Ba3Pt7Ga2 (C2/m)

The starting structure is a guess, made by putting other elements into a structure that a learned potential had relaxed, and scaling its cell.

Method
We optimised the atoms and lattice with plane-wave r2SCAN, keeping the symmetry. We then ran the hybrid HSE06 on the result. For comparison we relaxed it with PBEsol and the machine-learned potential MACE-MPA-0.

Computing times, on virtual CPUs of a shared AMD EPYC server
Method | k-points | One run
r2SCAN | 7×7×4 | 3.3 min on 1 CPU
PBEsol | 7×7×4 | 2 min on 1 CPU
HSE06 | 7×7×4 | 93 s on 12 CPUs
MACE-MPA-0 | n/a | under 1 s on 1 CPU
One run is the wall time to compute the 12-atom cell from scratch, at fixed geometry with those k-points, plus any analysis of its bands, orbitals and charges, which differs between methods.

To within 0.02 Å, the relaxed crystal has the higher symmetry R-3m. In a test of crystals so near a higher symmetry, about one in twenty had stopped over 1 meV per atom short of its minimum. HSE06 tends to make a metal's bands too wide and its moments too large, so a GGA is often nearer to measurement. The density of states is a broadened average over interpolated bands, and can be 20% or more from the value at the Fermi level itself.

Properties
Property | r2SCAN | HSE06 | PBEsol | MACE-MPA-0
Formation energy (eV/atom) | −0.877 | n/a | −0.795 | −0.785
Volume per atom (Å³) | 20.41 | n/a | 19.76 | 20.94
Bulk modulus (GPa) | n/a | n/a | 122 | 98
Density of states within 0.4 eV of E_F (states/eV per atom) | 0.36 | 0.30 | 0.40 | n/a
Shear modulus (GPa) | n/a | n/a | 51 | 39
Debye temperature from elasticity (K) | n/a | n/a | 241 | 212
Highest phonon at Γ (cm⁻¹) | n/a | n/a | 252 | 224

It has no band gap in r2SCAN. It has none in HSE06 either.

Stability
At 0 K, PBEsol finds no imaginary vibration at the zone centre.

Structure
Monoclinic, C2/m (No. 12), with a = 9.956 Å, b = 5.747 Å, c = 9.180 Å, β = 111.2°
Ga 4i (0.669, 0, 0.006)
Ba 2a (0, 0, 0), 4i (0.141, 0, 0.425)
Pt 2d (0, 1/2, 1/2), 8j (0.327, 0.246, 0.226), 4i (0.572, 0, 0.226)